Relaxed structures: P-6m2 NbN(10-10) on P-6m2 WC(10-10)

1 cell of NbN(10-10) on 1 of WC(10-10), with [1-210] along [0001]; the film is strained by +1.1% and −3.9% in the plane and +0.8% along its normal. The learned potential PET-MAD placed the film on the substrate, for up to three pairs of terminations. DFT then relaxed up to 6 Å on each side of the interface, with the rest of the substrate held and the rest of the film rigid, and the same atoms of each slab alone.

The interface (5 C, 5 N, 5 Nb and 5 W atoms), relaxed in r2SCAN+rVV10:
20
Lattice="2.8329 0 0 0 2.9049 0 0 0 38.4" pbc="T T F"
W 2.83 2.905 7.497
C 1.413 1.452 8.224
W 2.831 1.453 9.928
C 1.411 0 10.784
W 0 0 12.459
C 1.416 1.453 13.297
W 0 1.452 14.973
C 1.417 2.905 15.827
W 0 2.905 17.489
C 1.416 1.452 18.34
N 1.415 1.455 19.781
Nb 2.831 0.003 20.557
N 2.831 1.455 22.261
Nb 1.414 0.003 23.128
N 1.415 1.455 24.842
Nb 2.828 0.003 25.709
N 2.824 1.454 27.418
Nb 1.408 0.003 28.294
N 1.408 1.456 29.974
Nb 2.826 0.007 30.863

The strained slab of P-6m2 NbN(10-10) alone (5 N and 5 Nb atoms), relaxed in r2SCAN+rVV10:
10
Lattice="2.8329 0 0 0 2.9049 0 0 0 24" pbc="T T F"
N 1.417 1.454 6.494
Nb 0.001 0.002 7.119
N 0 1.454 8.889
Nb 1.417 0.001 9.749
N 1.418 1.453 11.472
Nb 2.831 0.001 12.339
N 2.827 1.453 14.047
Nb 1.41 0.001 14.923
N 1.41 1.454 16.604
Nb 2.828 0.005 17.492
